Relaxed structures: I4/mmm K2HgO2(001) on F-43m SiGe(110)

3 cells of K2HgO2(001) on 2 of SiGe(110), with [010] along [1-10]; the film is strained by +1.4% and −4.4% in the plane and +0.7% along its normal. The learned potential PET-MAD placed the film on the substrate, for up to three pairs of terminations. DFT then relaxed up to 6 Å on each side of the interface, with the rest of the substrate held and the rest of the film rigid, and the same atoms of each slab alone.

The interface (24 Ge, 4 H, 9 Hg, 18 K, 18 O and 24 Si atoms), relaxed in r2SCAN+rVV10:
97
Lattice="3.9106 0 0 0 11.061 0 0 0 60.48" pbc="T T F"
H 0.014 0.519 7.734
H 1.962 3.64 7.704
H 0.014 6.05 7.734
H 1.962 9.171 7.704
Si 0.007 1.399 8.941
Si 0.007 6.929 8.941
Ge 1.963 2.748 8.957
Ge 1.963 8.278 8.957
Ge 0.007 0.002 10.877
Si 1.961 4.153 10.876
Ge 0.007 5.533 10.877
Si 1.961 9.684 10.876
Si 0.003 1.384 12.829
Ge 1.959 2.766 12.831
Si 0.003 6.914 12.829
Ge 1.959 8.297 12.831
Ge 0 0 14.785
Si 1.955 4.148 14.785
Ge 0 5.53 14.785
Si 1.955 9.678 14.785
Si 0 1.383 16.74
Ge 1.955 2.765 16.74
Si 0 6.913 16.74
Ge 1.955 8.296 16.74
Ge 0 0 18.695
Si 1.955 4.148 18.695
Ge 0 5.53 18.695
Si 1.955 9.678 18.695
Si 0 1.383 20.651
Ge 1.955 2.765 20.651
Si 0 6.913 20.651
Ge 1.955 8.296 20.651
Ge 0 0 22.606
Si 1.955 4.148 22.606
Ge 0 5.53 22.606
Si 1.955 9.678 22.606
Si 0 1.383 24.562
Ge 1.955 2.765 24.562
Si 0 6.913 24.562
Ge 1.955 8.296 24.562
Ge 3.908 0.016 26.543
Si 1.953 4.161 26.513
Ge 3.909 5.557 26.55
Si 1.953 9.685 26.511
Ge 1.949 2.747 28.477
Ge 1.956 8.297 28.491
Si 3.906 1.347 28.55
Si 0.001 6.894 28.558
Si 1.929 4.584 29.958
Si 1.949 10.148 29.964
Ge 3.885 5.739 30.736
Ge 3.903 0.251 30.762
K 1.798 2.485 33.691
K 1.815 6.218 33.789
K 1.805 9.895 33.806
O 3.763 4.334 34.306
O 3.757 0.674 34.352
O 3.766 8.062 34.358
Hg 3.747 0.673 36.308
Hg 3.749 4.336 36.266
Hg 3.751 8.049 36.314
O 3.738 4.347 38.24
O 3.738 0.665 38.28
O 3.738 8.035 38.285
K 1.784 2.506 38.669
K 1.784 6.193 38.669
K 1.784 9.88 38.669
K 3.739 0.662 40.916
K 3.739 4.349 40.916
K 3.739 8.037 40.916
O 1.784 2.506 41.328
O 1.784 6.193 41.328
O 1.784 9.88 41.328
Hg 1.784 2.506 43.315
Hg 1.784 6.193 43.315
Hg 1.784 9.88 43.315
O 1.784 2.506 45.301
O 1.784 6.193 45.301
O 1.784 9.88 45.301
K 3.739 0.662 45.713
K 3.739 4.349 45.713
K 3.739 8.037 45.713
K 1.784 2.506 47.96
K 1.784 6.193 47.96
K 1.784 9.88 47.96
O 3.734 0.662 48.364
O 3.734 4.349 48.364
O 3.734 8.036 48.364
Hg 3.743 0.665 50.335
Hg 3.743 4.352 50.335
Hg 3.743 8.039 50.335
O 3.746 0.665 52.309
O 3.746 4.352 52.309
O 3.746 8.039 52.309
K 1.79 2.509 52.757
K 1.79 6.196 52.757
K 1.79 9.883 52.757

The strained slab of I4/mmm K2HgO2(001) alone (9 Hg, 18 K and 18 O atoms), relaxed in r2SCAN+rVV10:
45
Lattice="3.9106 0 0 0 11.061 0 0 0 32" pbc="T T F"
K 1.782 2.52 6.579
K 1.782 6.207 6.579
K 1.782 9.894 6.579
O 3.738 0.677 7
O 3.738 4.364 7
O 3.738 8.051 7
Hg 3.733 0.671 8.97
Hg 3.733 4.358 8.97
Hg 3.733 8.044 8.97
O 3.728 0.664 10.939
O 3.728 4.351 10.939
O 3.728 8.038 10.939
K 1.773 2.507 11.354
K 1.773 6.194 11.354
K 1.773 9.881 11.354
K 3.728 0.664 13.601
K 3.728 4.351 13.601
K 3.728 8.038 13.601
O 1.773 2.507 14.013
O 1.773 6.195 14.013
O 1.773 9.882 14.013
Hg 1.773 2.508 16
Hg 1.773 6.195 16
Hg 1.773 9.882 16
O 1.773 2.508 17.986
O 1.773 6.195 17.986
O 1.773 9.882 17.986
K 3.728 0.664 18.398
K 3.728 4.351 18.398
K 3.728 8.038 18.398
K 1.773 2.507 20.645
K 1.773 6.194 20.645
K 1.773 9.881 20.645
O 3.723 0.663 21.049
O 3.723 4.35 21.049
O 3.723 8.037 21.049
Hg 3.732 0.667 23.02
Hg 3.732 4.354 23.02
Hg 3.732 8.041 23.02
O 3.735 0.667 24.994
O 3.735 4.354 24.994
O 3.735 8.041 24.994
K 1.779 2.51 25.442
K 1.779 6.197 25.442
K 1.779 9.884 25.442
